Relaxed structures from a DFT study of GaCl adsorbed on bare Cu(111)

They can include metastable forms and reference structures, such as a clean host or a free molecule. Learned potentials proposed many of the starting structures, and made any amorphous part.

A slab (1 Cl, 64 Cu and 1 Ga atoms), relaxed in r2SCAN+rVV10 with the first 32 atoms held:
66
Lattice="10.07 0 0 -5.035 8.7209 0 0 0 23" pbc="T T F"
Cu 0 1.454 5
Cu 2.518 1.454 5
Cu 5.035 1.454 5
Cu 7.553 1.454 5
Cu -1.259 3.634 5
Cu 1.259 3.634 5
Cu 3.776 3.634 5
Cu 6.294 3.634 5
Cu -2.518 5.814 5
Cu 0 5.814 5
Cu 2.518 5.814 5
Cu 5.035 5.814 5
Cu -3.776 7.994 5
Cu -1.259 7.994 5
Cu 1.259 7.994 5
Cu 3.776 7.994 5
Cu 1.259 0.727 7.056
Cu 3.776 0.727 7.056
Cu 6.294 0.727 7.056
Cu 8.811 0.727 7.056
Cu 0 2.907 7.056
Cu 2.518 2.907 7.056
Cu 5.035 2.907 7.056
Cu 7.553 2.907 7.056
Cu -1.259 5.087 7.056
Cu 1.259 5.087 7.056
Cu 3.776 5.087 7.056
Cu 6.294 5.087 7.056
Cu -2.518 7.267 7.056
Cu 0 7.267 7.056
Cu 2.518 7.267 7.056
Cu 5.035 7.267 7.056
Cu 2.487 0.018 9.1
Cu 5.002 0.018 9.087
Cu 7.514 0.022 9.099
Cu 10.035 0.021 9.101
Cu 1.223 2.201 9.101
Cu 3.743 2.197 9.106
Cu 6.258 2.2 9.107
Cu 8.775 2.201 9.097
Cu -0.038 4.384 9.1
Cu 2.481 4.384 9.109
Cu 5.001 4.381 9.105
Cu 7.518 4.382 9.107
Cu -1.291 6.561 9.088
Cu 1.222 6.562 9.086
Cu 3.738 6.561 9.109
Cu 6.263 6.561 9.106
Cu -0.044 1.48 11.135
Cu 2.47 1.482 11.135
Cu 7.515 1.486 11.139
Cu -1.305 3.651 11.14
Cu 1.216 3.653 11.137
Cu 3.735 3.66 11.135
Cu 6.249 3.66 11.14
Cu -0.046 5.809 11.13
Cu 4.992 5.838 11.135
Cu -3.824 8.022 11.135
Cu -1.323 8.032 11.135
Cu 1.241 8.038 11.128
Cu 3.739 8.023 11.136
Cu 4.993 1.479 11.151
Cu -2.56 5.838 11.151
Cu 2.472 5.841 11.157
Ga -0.018 7.283 13.014
Cl -0.031 7.299 15.136

A slab (1 Cl, 64 Cu and 1 Ga atoms), relaxed in r2SCAN+rVV10 with the first 32 atoms held:
66
Lattice="10.07 0 0 -5.035 8.7209 0 0 0 23" pbc="T T F"
Cu 0 1.454 5
Cu 2.518 1.454 5
Cu 5.035 1.454 5
Cu 7.553 1.454 5
Cu -1.259 3.634 5
Cu 1.259 3.634 5
Cu 3.776 3.634 5
Cu 6.294 3.634 5
Cu -2.518 5.814 5
Cu 0 5.814 5
Cu 2.518 5.814 5
Cu 5.035 5.814 5
Cu -3.776 7.994 5
Cu -1.259 7.994 5
Cu 1.259 7.994 5
Cu 3.776 7.994 5
Cu 1.259 0.727 7.056
Cu 3.776 0.727 7.056
Cu 6.294 0.727 7.056
Cu 8.811 0.727 7.056
Cu 0 2.907 7.056
Cu 2.518 2.907 7.056
Cu 5.035 2.907 7.056
Cu 7.553 2.907 7.056
Cu -1.259 5.087 7.056
Cu 1.259 5.087 7.056
Cu 3.776 5.087 7.056
Cu 6.294 5.087 7.056
Cu -2.518 7.267 7.056
Cu 0 7.267 7.056
Cu 2.518 7.267 7.056
Cu 5.035 7.267 7.056
Cu 2.489 0.025 9.078
Cu 5.003 0.019 9.095
Cu 7.516 0.021 9.072
Cu 10.032 0.016 9.079
Cu 1.222 2.198 9.097
Cu 3.74 2.201 9.096
Cu 6.262 2.198 9.095
Cu 8.776 2.217 9.123
Cu -0.04 4.384 9.113
Cu 2.484 4.383 9.097
Cu 4.999 4.373 9.078
Cu 7.526 4.386 9.119
Cu -1.294 6.551 9.119
Cu 1.209 6.552 9.123
Cu 3.743 6.565 9.08
Cu 6.274 6.552 9.116
Cu -0.037 1.465 11.14
Cu 2.479 1.486 11.138
Cu 4.986 1.482 11.132
Cu 7.492 1.468 11.122
Cu 1.243 3.643 11.105
Cu 6.219 3.636 11.104
Cu 3.729 3.651 11.138
Cu 2.489 5.841 11.14
Cu 4.971 5.804 11.107
Cu 1.216 8.039 11.122
Cu 3.7 8.038 11.108
Cu -3.8 8.055 11.107
Cu -1.298 8.057 11.104
Cu -1.305 3.607 11.176
Cu -2.604 5.864 11.201
Cu 0 5.867 11.176
Cl -1.254 5.084 13.012
Ga 4.99 7.294 13.019

A slab (1 Cl, 64 Cu and 1 Ga atoms), relaxed in rev-vdW-DF2 with the first 32 atoms held:
66
Lattice="10.204 0 0 -5.102 8.8369 0 0 0 23.3059" pbc="T T F"
Cu 0 1.473 5.066
Cu 2.551 1.473 5.066
Cu 5.102 1.473 5.066
Cu 7.653 1.473 5.066
Cu -1.276 3.682 5.066
Cu 1.276 3.682 5.066
Cu 3.826 3.682 5.066
Cu 6.378 3.682 5.066
Cu -2.551 5.891 5.066
Cu 0 5.891 5.066
Cu 2.551 5.891 5.066
Cu 5.102 5.891 5.066
Cu -3.826 8.1 5.066
Cu -1.276 8.1 5.066
Cu 1.276 8.1 5.066
Cu 3.826 8.1 5.066
Cu 1.276 0.737 7.15
Cu 3.826 0.737 7.15
Cu 6.378 0.737 7.15
Cu 8.928 0.737 7.15
Cu 0 2.946 7.15
Cu 2.551 2.946 7.15
Cu 5.102 2.946 7.15
Cu 7.653 2.946 7.15
Cu -1.276 5.155 7.15
Cu 1.276 5.155 7.15
Cu 3.826 5.155 7.15
Cu 6.378 5.155 7.15
Cu -2.551 7.364 7.15
Cu 0 7.364 7.15
Cu 2.552 7.364 7.15
Cu 5.102 7.364 7.15
Cu 2.522 0.017 9.218
Cu 5.07 0.017 9.207
Cu 7.615 0.021 9.219
Cu 10.17 0.021 9.219
Cu 1.24 2.229 9.219
Cu 3.794 2.227 9.223
Cu 6.343 2.229 9.225
Cu 8.893 2.23 9.215
Cu -0.037 4.442 9.219
Cu 2.515 4.441 9.226
Cu 5.068 4.438 9.223
Cu 7.619 4.438 9.225
Cu -1.306 6.647 9.208
Cu 1.239 6.649 9.206
Cu 3.79 6.648 9.226
Cu 6.346 6.647 9.223
Cu -0.043 1.498 11.284
Cu 2.505 1.501 11.283
Cu 5.062 1.5 11.294
Cu 7.617 1.505 11.287
Cu -1.321 3.697 11.287
Cu 1.235 3.7 11.285
Cu 3.786 3.707 11.284
Cu 6.334 3.708 11.289
Cu -2.594 5.913 11.294
Cu -0.045 5.882 11.276
Cu 2.51 5.915 11.3
Cu 5.061 5.914 11.284
Cu -3.874 8.127 11.283
Cu -1.34 8.138 11.283
Cu 1.262 8.144 11.276
Cu 3.791 8.127 11.285
Ga -0.016 7.374 13.197
Cl -0.033 7.382 15.349

A slab (1 Cl, 64 Cu and 1 Ga atoms), relaxed in vdW-DF2 with the first 32 atoms held:
66
Lattice="10.6168 0 0 -5.3084 9.1944 0 0 0 24.2489" pbc="T T F"
Cu 0 1.533 5.271
Cu 2.655 1.533 5.271
Cu 5.308 1.533 5.271
Cu 7.963 1.533 5.271
Cu -1.327 3.831 5.271
Cu 1.327 3.831 5.271
Cu 3.981 3.831 5.271
Cu 6.636 3.831 5.271
Cu -2.655 6.13 5.271
Cu 0 6.13 5.271
Cu 2.655 6.13 5.271
Cu 5.308 6.13 5.271
Cu -3.981 8.428 5.271
Cu -1.327 8.428 5.271
Cu 1.327 8.428 5.271
Cu 3.981 8.428 5.271
Cu 1.327 0.766 7.439
Cu 3.981 0.766 7.439
Cu 6.636 0.766 7.439
Cu 9.289 0.766 7.439
Cu 0 3.065 7.439
Cu 2.655 3.065 7.439
Cu 5.308 3.065 7.439
Cu 7.963 3.065 7.439
Cu -1.327 5.363 7.439
Cu 1.327 5.363 7.439
Cu 3.981 5.363 7.439
Cu 6.636 5.363 7.439
Cu -2.655 7.662 7.439
Cu 0 7.662 7.439
Cu 2.655 7.662 7.439
Cu 5.308 7.662 7.439
Cu 2.635 0.011 9.589
Cu 5.284 0.009 9.587
Cu 7.927 0.014 9.592
Cu 10.588 0.017 9.585
Cu 1.297 2.313 9.586
Cu 3.955 2.312 9.589
Cu 6.61 2.316 9.592
Cu 9.261 2.314 9.582
Cu -0.031 4.618 9.589
Cu 2.625 4.613 9.591
Cu 5.282 4.612 9.592
Cu 7.934 4.609 9.592
Cu -1.348 6.912 9.585
Cu 1.295 6.915 9.584
Cu 3.953 6.913 9.591
Cu 6.61 6.911 9.589
Cu -0.03 1.548 11.746
Cu 2.617 1.557 11.742
Cu 5.28 1.565 11.742
Cu 7.943 1.56 11.749
Cu -1.362 3.831 11.749
Cu 1.302 3.834 11.746
Cu 3.954 3.847 11.746
Cu -2.696 6.137 11.742
Cu -0.034 6.085 11.744
Cu 2.638 6.138 11.745
Cu 5.28 6.144 11.746
Cu -4.022 8.447 11.742
Cu 3.964 8.446 11.747
Cu 6.603 3.849 11.753
Cu -1.4 8.469 11.754
Cu 1.344 8.477 11.754
Ga -0.001 7.65 13.736
Cl -0.086 7.591 15.948

A slab (1 Cl, 64 Cu and 1 Ga atoms), relaxed in RPBE with the first 32 atoms held:
66
Lattice="10.3882 0 0 -5.1941 8.9965 0 0 0 23.7268" pbc="T T F"
Cu 0 1.5 5.158
Cu 2.598 1.5 5.158
Cu 5.194 1.5 5.158
Cu 7.792 1.5 5.158
Cu -1.299 3.749 5.158
Cu 1.299 3.749 5.158
Cu 3.895 3.749 5.158
Cu 6.493 3.749 5.158
Cu -2.598 5.998 5.158
Cu 0 5.998 5.158
Cu 2.598 5.998 5.158
Cu 5.194 5.998 5.158
Cu -3.895 8.247 5.158
Cu -1.299 8.247 5.158
Cu 1.299 8.247 5.158
Cu 3.895 8.247 5.158
Cu 1.299 0.75 7.279
Cu 3.895 0.75 7.279
Cu 6.493 0.75 7.279
Cu 9.089 0.75 7.279
Cu 0 2.999 7.279
Cu 2.598 2.999 7.279
Cu 5.194 2.999 7.279
Cu 7.792 2.999 7.279
Cu -1.299 5.248 7.279
Cu 1.299 5.248 7.279
Cu 3.895 5.248 7.279
Cu 6.493 5.248 7.279
Cu -2.598 7.497 7.279
Cu 0 7.497 7.279
Cu 2.598 7.497 7.279
Cu 5.194 7.497 7.279
Cu 2.57 0.015 9.384
Cu 5.162 0.016 9.373
Cu 7.75 0.019 9.384
Cu 10.354 0.021 9.382
Cu 1.263 2.269 9.382
Cu 3.863 2.266 9.386
Cu 6.459 2.269 9.387
Cu 9.054 2.269 9.378
Cu -0.037 4.524 9.384
Cu 2.561 4.52 9.389
Cu 5.161 4.517 9.386
Cu 7.757 4.518 9.387
Cu -1.328 6.767 9.373
Cu 1.261 6.769 9.371
Cu 3.858 6.768 9.389
Cu 6.462 6.767 9.386
Cu -0.043 1.524 11.477
Cu 2.551 1.527 11.477
Cu 5.154 1.526 11.489
Cu 7.756 1.531 11.482
Cu -1.343 3.764 11.482
Cu 1.258 3.766 11.479
Cu 3.856 3.772 11.477
Cu 6.449 3.773 11.483
Cu -2.64 6.018 11.489
Cu -0.045 5.992 11.482
Cu 2.556 6.021 11.495
Cu 5.153 6.02 11.477
Cu -3.942 8.273 11.477
Cu -1.359 8.282 11.488
Cu 1.281 8.289 11.483
Cu 3.86 8.273 11.479
Ga -0.013 7.504 13.438
Cl -0.034 7.514 15.613

The free adsorbate (1 Cl and 1 Ga atoms), relaxed in rev-vdW-DF2:
2
pbc="F F F"
Ga 0.5 -0.566 -0.823
Cl -0.5 0.566 0.823

The free adsorbate (1 Cl and 1 Ga atoms), relaxed in vdW-DF2:
2
pbc="F F F"
Ga 0.512 -0.579 -0.842
Cl -0.512 0.579 0.842

The free adsorbate (1 Cl and 1 Ga atoms), relaxed in RPBE:
2
pbc="F F F"
Ga 0.504 -0.57 -0.829
Cl -0.504 0.57 0.829
